Relaxed structures from a DFT study of interstitial O at the metastable form of the coincidence interface of tetragonal MoSi2(110) with O-terminated α-quartz SiO2(0001)

They can include metastable forms and reference structures, such as a clean host or a free molecule. Learned potentials proposed many of the starting structures, and made any amorphous part.

A periodic cell (Mo47O85Si129), relaxed in r2SCAN with the first 48 atoms held:
261
Lattice="13.5521 0 0 6.7438 11.755 0 -0.3492 -0.0214 22.9423" pbc="T T T"
Si 16.511 5.204 0.283
Si 14.201 8.97 0.311
Si 11.928 5.315 0.405
Si 16.348 10.415 0.366
Si 7.39 2.471 0.475
Si 7.372 5.053 0.524
Si 7.349 10.39 0.49
Si 11.913 10.464 0.505
Si 9.685 6.475 0.552
Si 2.932 2.704 0.697
Mo 14.153 3.912 0.733
Mo 16.514 7.814 0.707
Mo 9.684 11.626 0.666
Mo 9.665 3.846 0.772
Si 14.214 6.468 0.814
Mo 7.365 7.794 0.77
Mo 11.899 7.837 0.845
Mo 18.674 11.575 0.752
Mo 14.141 11.664 0.805
Si 5.2 1.276 0.875
Si 9.543 1.252 0.949
Mo 5.162 3.832 0.851
Si 5.188 6.374 0.884
Si 9.77 9.127 0.893
Si 18.676 9.068 0.992
Si 13.552 1.611 1.136
Si 11.629 4.915 20.429
Si 16.412 6.561 20.674
Si 6.897 3.696 20.789
Si 12.889 10.057 20.752
Si 10.749 0.169 20.889
Si 2.037 1.526 20.91
O 11.441 3.391 20.943
Si 7.869 8.209 20.998
O 2.691 5.187 21.535
O 13.506 8.804 21.571
O 2.252 0.127 21.681
O 7.321 2.45 21.734
O 11.479 5.898 21.707
O 16.265 7.817 21.652
O 6.627 4.956 21.784
O 17.121 10.687 21.896
O 12.354 11.065 21.929
O 11.217 1.247 22.045
O 7.086 9.258 22.014
O 1.825 2.641 22.101
O 8.364 7.029 22.054
Si 11.406 2.902 22.54
Mo 1.794 1.882 2.916
Si 8.569 3.202 2.94
Si 10.801 4.5 2.887
Si 15.305 4.526 2.927
Si 15.346 7.143 2.949
Si 13.055 8.451 2.947
Si 8.547 11.034 2.923
Si 13.063 11.017 2.935
Si 17.542 11.03 2.919
Si 8.527 0.549 3.039
Si 4.024 0.56 2.976
Mo 6.284 1.887 3.041
Mo 10.83 1.869 3.015
Si 4.043 3.225 2.996
Si 13.043 3.304 2.957
Si 6.297 4.478 2.958
Mo 4.029 5.829 3.04
Mo 8.551 5.824 2.966
Mo 13.068 5.838 2.99
Si 6.306 7.112 3.005
Si 10.816 7.129 2.973
Si 8.51 8.409 2.967
Si 17.526 8.418 3.048
Mo 6.29 9.726 3.043
Mo 15.32 9.726 3.04
Si 13.067 0.47 3.099
Mo 10.781 9.742 3.051
Si 5.182 1.244 5.225
Si 0.666 1.258 5.247
Si 9.712 1.26 5.232
Si 2.889 2.545 5.225
Si 11.937 2.558 5.246
Mo 14.197 3.847 5.224
Mo 9.691 3.858 5.236
Si 7.439 5.164 5.221
Si 11.937 5.169 5.24
Si 5.143 6.459 5.235
Si 9.658 6.451 5.207
Si 14.171 6.469 5.218
Mo 11.933 7.767 5.247
Si 9.677 9.084 5.248
Si 14.194 9.093 5.232
Si 16.42 10.38 5.245
Mo 9.645 11.712 5.239
Si 7.431 2.55 5.254
Mo 5.16 3.859 5.252
Si 2.894 5.166 5.254
Mo 7.412 7.764 5.258
Mo 16.438 7.773 5.278
Si 5.158 9.079 5.253
Si 7.41 10.367 5.265
Si 11.926 10.38 5.261
Mo 14.177 11.691 5.267
Mo 18.695 11.691 5.269
Si 4.034 0.563 7.478
Si 8.565 0.621 7.484
Si 13.048 0.596 7.516
Mo 1.767 1.902 7.493
Mo 6.297 1.918 7.488
Mo 10.809 1.919 7.488
Si 4.047 3.213 7.49
Si 8.578 3.215 7.543
Si 6.286 4.505 7.508
Si 15.322 4.501 7.542
Mo 4.022 5.827 7.497
Mo 8.553 5.8 7.511
Mo 13.067 5.804 7.512
Si 6.29 7.112 7.52
Si 10.812 7.123 7.465
Si 15.306 7.145 7.493
Si 8.534 8.41 7.507
Si 17.572 8.431 7.523
Si 13.07 8.457 7.531
Mo 6.273 9.709 7.489
Mo 10.772 9.716 7.471
Si 8.522 11.03 7.515
Si 17.574 11.059 7.52
Si 13.059 3.2 7.563
Si 10.815 4.486 7.568
Mo 15.292 9.726 7.556
Si 13.036 11.036 7.558
Mo 5.143 3.859 9.643
Si 5.148 1.238 9.673
Si 0.601 1.264 9.718
Si 2.942 2.46 9.683
Si 9.7 6.457 9.709
Si 14.218 6.506 9.715
Mo 7.44 7.72 9.729
Mo 11.998 7.782 9.71
Mo 16.406 7.86 9.737
Si 9.723 9.044 9.745
Si 16.406 10.477 9.705
Mo 9.584 11.663 9.697
Mo 14.159 11.744 9.66
Mo 18.702 11.736 9.68
Si 9.774 1.293 9.765
Si 7.368 2.56 9.773
Mo 14.299 3.833 9.817
Mo 9.723 3.878 9.832
Si 7.458 5.109 9.751
Si 12.046 5.084 9.801
Si 2.961 5.235 9.771
Si 5.12 6.452 9.766
Si 5.196 9.125 9.783
Si 7.348 10.325 9.752
Si 11.807 10.373 10.189
Mo 14.158 9.204 10.465
Mo 11.959 2.465 10.801
Si 15.498 3.881 11.932
O 12.389 10.445 11.87
Si 8.846 11.309 11.938
Si 6.43 0.189 11.965
O 9.872 3.726 11.959
Si 7.494 6.779 11.96
Si 16.62 8.643 11.973
Si 12.225 7.549 12.056
O 3.391 3.189 12.384
O 5.254 1.242 12.49
O 12.425 1.943 12.614
O 15.42 9.544 12.702
O 7.469 11.729 12.719
O 8.528 5.856 12.82
O 6.111 6.735 12.869
O 13.468 6.89 12.873
O 17.916 8.822 12.944
O 9.479 10.155 12.871
O 7.492 0.128 13.22
O 15.161 4.825 13.208
O 11.184 8.033 13.192
Si 4.385 2.297 13.346
Si 9.259 4.445 13.261
Si 13.272 0.941 13.568
Si 5.372 7.848 13.785
Si 14.233 5.937 13.935
Si 10.331 9.232 13.868
Si 15.047 10.659 13.881
O 5.431 3.262 14.111
O 8.115 3.57 14.071
O 3.38 1.499 14.343
O 10.471 4.816 14.289
O 12.236 0.047 14.441
O 6.543 8.759 14.427
O 14.268 1.754 14.569
O 16.391 11.201 14.565
O 11.347 10.192 14.666
O 13.108 5.192 14.802
O 15.265 6.867 14.768
O 9.238 8.486 14.783
O 4.422 7.106 14.851
O 14.05 9.922 14.91
Si 6.786 3.424 15.003
Si 2.13 1.705 15.365
Si 11.614 5.001 15.41
Si 17.71 11.603 15.423
Si 7.782 8.578 15.465
Si 16.601 6.949 15.694
Si 12.619 10.098 15.658
O 6.576 4.763 15.886
O 6.883 2.14 16.003
O 2.297 3.127 16.087
O 10.688 1.217 16.242
O 7.561 7.202 16.236
O 11.706 3.679 16.334
O 11.279 6.334 16.27
O 2.182 0.484 16.42
O 7.771 9.847 16.437
O 3.213 5.581 16.511
O 12.42 8.777 16.538
O 17.998 10.387 16.459
O 12.62 11.465 16.502
O 16.429 8.242 16.646
Si 7.151 5.829 16.949
Si 6.46 1.069 17.147
Si 11.156 2.436 17.204
Si 2.56 4.273 17.184
Si 11.847 7.465 17.276
Si 8.39 11.02 17.338
Si 17.238 9.376 17.481
O 8.501 5.216 17.588
O 14.686 4.694 17.813
O 7.812 0.668 17.954
O 9.877 2.971 18.043
O 5.995 6.194 18.02
O 5.285 1.654 18.104
O 13.122 6.877 18.063
O 12.34 1.901 18.181
O 10.611 7.958 18.207
O 9.612 10.444 18.236
O 7.16 11.532 18.235
O 3.614 3.728 18.265
O 16.152 10.243 18.325
O 4.812 8.624 18.38
Si 9.25 4.319 18.694
Si 14.065 5.808 18.813
Si 15.231 11.399 19.009
Si 13.136 0.836 19.108
Si 4.44 2.626 19.098
Si 5.453 7.294 19.082
Si 10.244 9.242 19.127
O 10.474 5.189 19.321
O 15.286 6.592 19.504
O 8.135 3.948 19.792
O 13.121 5.023 19.847
O 11.616 9.708 19.824
O 14.034 10.732 19.846
O 9.465 0.514 19.983
O 3.35 1.819 19.992
O 5.517 3.39 20.017
O 4.328 6.584 19.976
O 6.76 7.716 19.952
O 18.793 11.719 19.956
O 0.66 1.592 20.05
O 9.142 8.811 20.238

A slab (Mo47O85Si129, net moment 3.6 μB), relaxed in r2SCAN with the first 48 atoms held:
261
Lattice="13.5521 0 0 6.7438 11.755 0 0 0 35.91" pbc="T T F"
Si 11.629 4.915 14.984
Si 16.412 6.561 15.229
Si 6.897 3.696 15.343
Si 12.889 10.057 15.307
Si 10.749 0.169 15.443
Si 2.037 1.526 15.464
O 11.441 3.391 15.498
Si 7.869 8.209 15.552
O 16.243 5.187 16.089
O 13.506 8.804 16.125
O 2.252 0.127 16.235
O 16.265 7.817 16.206
O 7.321 2.45 16.288
O 6.627 4.956 16.338
O 11.479 5.898 16.261
O 17.121 10.687 16.451
O 12.354 11.065 16.483
O 11.217 1.247 16.599
O 8.364 7.029 16.608
O 7.086 9.258 16.568
O 1.825 2.641 16.655
Si 11.406 2.902 17.094
Si 16.162 5.183 17.779
Si 13.852 8.949 17.808
Si 11.579 5.293 17.901
Si 15.999 10.393 17.863
Si 7.041 2.45 17.971
Si 7.023 5.032 18.02
Si 9.335 6.453 18.048
Si 6.999 10.368 17.986
Si 11.564 10.442 18.001
Si 2.583 2.683 18.193
Mo 13.804 3.891 18.23
Mo 16.165 7.792 18.203
Mo 9.335 11.605 18.162
Mo 18.325 11.553 18.248
Mo 4.813 3.811 18.348
Mo 9.316 3.824 18.268
Si 13.864 6.447 18.31
Mo 7.016 7.773 18.266
Mo 11.55 7.816 18.341
Mo 13.792 11.643 18.301
Si 9.194 1.23 18.445
Si 4.851 1.255 18.372
Si 4.839 6.353 18.38
Si 9.421 9.106 18.389
Si 18.327 9.046 18.489
Si 13.203 1.589 18.633
O 3.879 2.504 6.499
O 10.236 9.239 6.722
O 4.844 1.27 6.783
O 8.737 5.083 6.784
O 5.33 7.554 6.796
O 12.908 1.066 6.86
O 15.032 11.204 6.993
O 15.059 5.231 7.104
O 7.735 10.998 7.83
Si 4.481 2.304 7.988
O 8.231 6.041 7.982
O 17.541 9.389 7.968
Si 13.52 0.512 8.24
Si 9.96 9.832 8.201
O 15.643 4.263 8.253
Si 9.052 4.678 8.317
Si 5.044 8.122 8.28
O 9.097 11.273 8.27
O 16.185 9.049 8.383
Si 15.354 10.522 8.403
O 5.632 3.258 8.569
Si 14.589 5.443 8.642
O 10.537 4.719 8.891
O 6.376 8.697 8.984
O 9.104 8.716 9.006
O 11.325 10.264 8.961
O 12.278 0.006 9.149
O 14.402 1.549 9.117
O 8.247 3.498 9.056
O 13.101 5.117 9.101
O 3.6 1.773 9.209
O 14.002 10.1 9.203
O 4.312 7.108 9.308
O 16.296 11.525 9.265
O 15.155 6.666 9.517
Si 6.76 3.43 9.706
Si 7.73 8.614 9.849
Si 11.732 4.973 9.938
Si 2.19 1.686 9.991
Si 12.584 10.152 9.962
Si 17.696 11.652 10.051
Si 16.591 6.888 10.261
O 6.504 4.806 10.513
O 7.72 7.203 10.638
O 6.718 2.168 10.704
O 2.067 3.1 10.77
O 11.419 6.328 10.763
O 12.42 8.804 10.839
O 10.794 1.251 10.922
O 11.862 3.714 10.943
O 7.771 9.833 10.924
O 17.889 10.367 11.034
O 12.561 11.431 10.964
O 2.282 0.478 11.073
O 3.32 5.498 11.051
O 16.436 8.124 11.303
Si 7.165 5.938 11.453
Si 6.374 0.978 11.725
Si 11.921 7.545 11.7
Si 11.227 2.507 11.811
Si 2.563 4.262 11.754
Si 8.367 10.994 11.862
Si 17.18 9.345 12.06
O 8.472 5.3 12.175
O 14.733 4.814 12.391
O 7.762 0.605 12.496
O 6.013 6.391 12.493
O 9.907 3.073 12.573
O 13.176 7.021 12.579
O 10.684 8.015 12.655
O 7.104 11.534 12.725
O 5.236 1.49 12.769
O 3.619 3.658 12.813
O 9.53 10.407 12.838
O 12.352 1.989 12.864
O 16.079 10.187 12.913
O 18.322 8.712 13.035
Si 9.235 4.38 13.247
Si 14.056 5.913 13.349
Si 5.428 7.359 13.64
Si 15.215 11.386 13.561
Si 13.136 0.826 13.657
Si 4.445 2.579 13.665
Si 10.252 9.216 13.65
O 10.439 5.234 13.931
O 15.244 6.667 14.123
O 13.086 5.095 14.349
O 8.138 3.956 14.356
O 11.607 9.699 14.394
O 9.471 0.507 14.526
O 4.319 6.571 14.508
O 14.038 10.762 14.459
O 18.806 11.709 14.536
O 14.227 1.551 14.611
O 3.371 1.828 14.618
O 5.53 3.379 14.559
O 6.721 7.722 14.56
O 9.173 8.721 14.779
Mo 1.442 1.856 20.425
Si 8.219 3.177 20.432
Si 10.451 4.475 20.378
Si 14.955 4.501 20.426
Si 14.997 7.118 20.446
Si 12.708 8.43 20.437
Si 8.193 11.01 20.415
Si 12.714 10.993 20.428
Si 17.193 11.009 20.419
Si 3.674 0.538 20.47
Si 8.177 0.526 20.534
Mo 10.476 1.848 20.516
Mo 5.933 1.861 20.542
Si 3.692 3.201 20.494
Si 12.692 3.278 20.452
Si 5.945 4.452 20.458
Mo 3.68 5.804 20.54
Mo 8.198 5.8 20.469
Mo 12.717 5.815 20.491
Si 5.953 7.088 20.504
Si 10.465 7.105 20.465
Si 8.156 8.384 20.46
Si 17.177 8.393 20.55
Mo 5.941 9.701 20.541
Mo 14.971 9.702 20.538
Si 12.713 0.45 20.599
Mo 10.43 9.721 20.551
Si 4.83 1.219 22.718
Si 9.362 1.226 22.717
Si 13.862 1.234 22.747
Si 2.541 2.522 22.726
Si 7.074 2.522 22.748
Mo 9.337 3.828 22.74
Mo 13.846 3.823 22.727
Si 7.081 5.14 22.718
Si 11.591 5.145 22.73
Si 4.791 6.429 22.739
Si 9.303 6.427 22.695
Si 13.827 6.448 22.716
Mo 11.582 7.75 22.74
Si 9.318 9.053 22.724
Si 13.848 9.064 22.726
Si 16.077 10.35 22.738
Mo 9.291 11.682 22.746
Si 11.586 2.527 22.764
Mo 4.809 3.826 22.759
Si 16.099 5.138 22.757
Mo 7.056 7.742 22.768
Mo 16.096 7.74 22.781
Si 18.361 9.057 22.753
Si 7.053 10.346 22.761
Si 11.584 10.359 22.752
Mo 13.829 11.67 22.775
Mo 18.343 11.666 22.767
Si 10.454 7.108 24.924
Si 3.679 0.537 24.964
Si 8.202 0.58 25.006
Si 12.701 0.558 25.034
Mo 1.417 1.875 24.994
Mo 5.941 1.875 25.003
Mo 10.484 1.885 25.034
Si 3.684 3.172 25.042
Si 8.221 3.198 24.991
Si 5.913 4.46 25.006
Si 10.463 4.485 25.021
Si 14.948 4.48 25.018
Mo 3.671 5.774 25.01
Mo 8.19 5.794 25.003
Mo 12.708 5.806 24.989
Si 5.942 7.088 25.038
Si 14.971 7.129 25.032
Si 8.173 8.384 25.031
Si 12.737 8.422 25.043
Si 17.229 8.405 25
Mo 5.925 9.702 25.01
Mo 10.438 9.691 24.961
Mo 14.97 9.721 25.014
Si 8.172 10.997 24.993
Si 17.214 11.005 25.03
Si 12.692 3.183 25.098
Si 12.711 11.001 25.052
Mo 9.29 11.584 27.112
Si 4.761 1.107 27.211
Si 13.913 1.198 27.203
Si 9.308 1.277 27.223
Si 2.582 2.304 27.249
Si 7.09 2.571 27.216
Mo 13.852 3.842 27.238
Mo 9.366 3.859 27.207
Si 7.011 5.067 27.207
Si 9.405 6.465 27.195
Mo 11.585 7.763 27.185
Mo 16.126 7.788 27.198
Si 9.353 9.039 27.241
Mo 13.79 11.711 27.235
Mo 18.323 11.678 27.236
Mo 4.795 3.76 27.267
Si 11.634 5.144 27.294
Si 16.143 5.287 27.29
Si 4.779 6.423 27.277
Si 13.893 6.427 27.285
Mo 7.084 7.667 27.259
Si 18.395 9.02 27.265
Si 7.032 10.258 27.297
Si 11.506 10.331 27.278
Si 16.033 10.397 27.295
Mo 13.796 9.108 27.637
Mo 11.565 2.528 27.731
Si 2.465 3.756 28.988
Si 5.898 1.883 29.09
Si 8.141 5.893 29.057
O 11.596 1.099 29.184
Si 12.736 7.241 29.329
Si 13.1 0.379 29.352
Si 14.969 7.74 29.408

A slab (Mo47O85Si129, net moment 3.6 μB), relaxed in r2SCAN with the first 48 atoms held:
261
Lattice="13.5521 0 0 6.7438 11.755 0 0 0 35.91" pbc="T T F"
Si 11.629 4.915 14.984
Si 16.412 6.561 15.229
Si 6.897 3.696 15.343
Si 12.889 10.057 15.307
Si 10.749 0.169 15.443
Si 2.037 1.526 15.464
O 11.441 3.391 15.498
Si 7.869 8.209 15.552
O 16.243 5.187 16.089
O 13.506 8.804 16.125
O 2.252 0.127 16.235
O 16.265 7.817 16.206
O 7.321 2.45 16.288
O 6.627 4.956 16.338
O 11.479 5.898 16.261
O 17.121 10.687 16.451
O 12.354 11.065 16.483
O 11.217 1.247 16.599
O 8.364 7.029 16.608
O 7.086 9.258 16.568
O 1.825 2.641 16.655
Si 11.406 2.902 17.094
Si 16.162 5.183 17.779
Si 13.852 8.949 17.808
Si 11.579 5.293 17.901
Si 15.999 10.393 17.863
Si 7.041 2.45 17.971
Si 7.023 5.032 18.02
Si 9.335 6.453 18.048
Si 6.999 10.368 17.986
Si 11.564 10.442 18.001
Si 2.583 2.683 18.193
Mo 13.804 3.891 18.23
Mo 16.165 7.792 18.203
Mo 9.335 11.605 18.162
Mo 18.325 11.553 18.248
Mo 4.813 3.811 18.348
Mo 9.316 3.824 18.268
Si 13.864 6.447 18.31
Mo 7.016 7.773 18.266
Mo 11.55 7.816 18.341
Mo 13.792 11.643 18.301
Si 9.194 1.23 18.445
Si 4.851 1.255 18.372
Si 4.839 6.353 18.38
Si 9.421 9.106 18.389
Si 18.327 9.046 18.489
Si 13.203 1.589 18.633
O 3.88 2.502 6.499
O 10.238 9.24 6.722
O 4.844 1.268 6.785
O 8.74 5.079 6.78
O 5.33 7.556 6.795
O 12.908 1.068 6.86
O 15.032 11.207 6.994
O 15.059 5.228 7.106
O 7.733 10.998 7.832
Si 4.481 2.304 7.989
O 8.233 6.041 7.975
O 17.541 9.391 7.968
Si 13.519 0.513 8.24
Si 9.959 9.834 8.201
O 15.642 4.261 8.255
Si 9.052 4.679 8.315
Si 5.043 8.123 8.28
O 9.096 11.273 8.269
O 16.184 9.05 8.381
Si 15.353 10.524 8.403
O 5.632 3.259 8.569
Si 14.589 5.442 8.643
O 10.536 4.721 8.891
O 6.375 8.698 8.985
O 9.103 8.717 9.004
O 11.323 10.267 8.963
O 12.275 0.008 9.147
O 14.401 1.549 9.118
O 8.247 3.5 9.055
O 13.1 5.119 9.101
O 3.599 1.774 9.21
O 14.001 10.101 9.201
O 4.31 7.109 9.307
O 16.295 11.525 9.267
O 15.154 6.667 9.516
Si 6.76 3.431 9.705
Si 7.729 8.614 9.849
Si 11.731 4.973 9.939
Si 2.19 1.686 9.991
Si 12.583 10.152 9.962
Si 17.695 11.651 10.052
Si 16.591 6.887 10.26
O 6.504 4.806 10.514
O 7.721 7.201 10.635
O 6.719 2.168 10.702
O 2.066 3.097 10.774
O 11.419 6.327 10.766
O 12.419 8.803 10.837
O 10.793 1.248 10.926
O 11.861 3.712 10.941
O 7.771 9.831 10.926
O 3.319 5.496 11.048
O 17.889 10.365 11.032
O 12.563 11.429 10.966
O 2.283 0.476 11.071
O 16.437 8.122 11.304
Si 7.165 5.938 11.452
Si 6.374 0.979 11.725
Si 11.92 7.546 11.7
Si 11.226 2.506 11.811
Si 2.562 4.262 11.755
Si 8.366 10.993 11.862
Si 17.179 9.345 12.06
O 8.471 5.301 12.176
O 14.732 4.818 12.388
O 7.761 0.608 12.498
O 6.013 6.394 12.491
O 9.906 3.074 12.572
O 13.175 7.024 12.582
O 10.682 8.017 12.654
O 7.103 11.535 12.723
O 5.234 1.493 12.766
O 3.616 3.661 12.816
O 9.528 10.409 12.841
O 12.352 1.991 12.865
O 16.079 10.188 12.911
O 18.321 8.713 13.036
Si 9.235 4.381 13.247
Si 14.055 5.915 13.349
Si 5.428 7.359 13.64
Si 15.215 11.387 13.56
Si 13.136 0.827 13.657
Si 4.444 2.58 13.665
Si 10.251 9.217 13.651
O 10.439 5.234 13.931
O 15.244 6.667 14.124
O 13.086 5.095 14.348
O 8.138 3.957 14.356
O 11.607 9.699 14.394
O 9.471 0.506 14.526
O 4.319 6.571 14.508
O 14.038 10.762 14.459
O 18.806 11.71 14.535
O 14.227 1.551 14.611
O 3.371 1.828 14.618
O 5.53 3.379 14.558
O 6.722 7.722 14.56
O 9.173 8.722 14.78
Mo 1.443 1.856 20.426
Si 8.219 3.177 20.431
Si 10.452 4.476 20.378
Si 14.955 4.501 20.427
Si 14.997 7.117 20.447
Si 12.709 8.43 20.436
Si 8.193 11.011 20.415
Si 12.714 10.994 20.429
Si 17.193 11.008 20.418
Si 3.674 0.539 20.469
Si 8.177 0.526 20.533
Mo 10.477 1.848 20.516
Mo 5.934 1.861 20.541
Si 3.693 3.201 20.494
Si 12.694 3.279 20.452
Si 5.945 4.452 20.458
Mo 3.68 5.805 20.54
Mo 8.198 5.8 20.468
Mo 12.718 5.815 20.493
Si 5.953 7.089 20.504
Si 10.466 7.105 20.465
Si 8.157 8.385 20.46
Si 17.176 8.393 20.55
Mo 5.941 9.702 20.541
Mo 14.971 9.702 20.538
Si 12.713 0.451 20.601
Mo 10.431 9.722 20.55
Si 4.831 1.219 22.717
Si 9.361 1.227 22.716
Si 2.542 2.523 22.726
Si 7.075 2.522 22.747
Mo 9.338 3.829 22.739
Mo 13.847 3.822 22.734
Si 7.081 5.141 22.715
Si 11.591 5.146 22.732
Si 4.792 6.43 22.741
Si 9.304 6.428 22.695
Si 13.828 6.447 22.719
Mo 11.585 7.75 22.741
Si 9.32 9.054 22.723
Si 13.849 9.063 22.726
Si 16.078 10.352 22.74
Mo 9.291 11.684 22.746
Si 13.862 1.236 22.75
Si 11.585 2.528 22.762
Mo 4.81 3.827 22.756
Si 16.1 5.138 22.761
Mo 7.057 7.744 22.765
Mo 16.095 7.741 22.78
Si 18.359 9.058 22.75
Si 7.054 10.347 22.76
Si 11.584 10.359 22.75
Mo 13.83 11.669 22.772
Mo 18.343 11.668 22.771
Si 10.455 7.106 24.921
Si 3.683 0.54 24.961
Si 8.203 0.584 25.013
Si 12.69 0.555 25.036
Mo 1.42 1.883 25.006
Mo 5.944 1.874 24.998
Mo 10.475 1.883 25.029
Si 3.686 3.174 25.046
Si 8.215 3.203 24.988
Si 5.913 4.459 25.003
Si 10.464 4.481 25.029
Si 14.968 4.488 25.024
Mo 3.677 5.779 25.006
Mo 8.191 5.798 24.996
Mo 12.714 5.801 24.995
Si 5.942 7.092 25.038
Si 14.975 7.129 25.04
Si 8.173 8.383 25.03
Si 12.739 8.421 25.04
Si 17.229 8.406 24.999
Mo 5.922 9.7 24.999
Mo 10.44 9.69 24.959
Mo 14.972 9.72 25.015
Si 8.179 10.994 24.992
Si 12.715 11 25.049
Si 17.208 11.015 25.048
Si 12.7 3.185 25.079
Mo 9.314 11.583 27.104
Si 4.763 1.107 27.21
Si 13.95 1.074 27.172
Si 7.099 2.57 27.208
Mo 9.324 3.891 27.207
Si 6.996 5.075 27.203
Si 9.386 6.491 27.191
Mo 11.584 7.767 27.179
Mo 16.133 7.781 27.201
Si 9.351 9.054 27.24
Mo 13.794 11.707 27.233
Si 9.321 1.275 27.267
Si 2.573 2.319 27.277
Mo 4.803 3.761 27.255
Mo 13.81 3.822 27.254
Si 11.612 5.178 27.306
Si 16.136 5.255 27.32
Si 4.771 6.424 27.262
Si 13.896 6.413 27.295
Mo 7.078 7.676 27.259
Si 18.398 9.058 27.268
Si 7.015 10.271 27.269
Si 11.512 10.334 27.282
Si 16.046 10.396 27.296
Mo 18.345 11.679 27.252
Mo 11.546 2.57 27.622
Mo 13.799 9.108 27.625
O 11.949 1.32 29.095
Si 5.902 1.893 29.082
Si 2.451 3.746 29.059
Si 8.134 5.885 29.056
Si 12.733 7.258 29.327
Si 13.531 2.032 29.365
Si 14.972 7.715 29.397
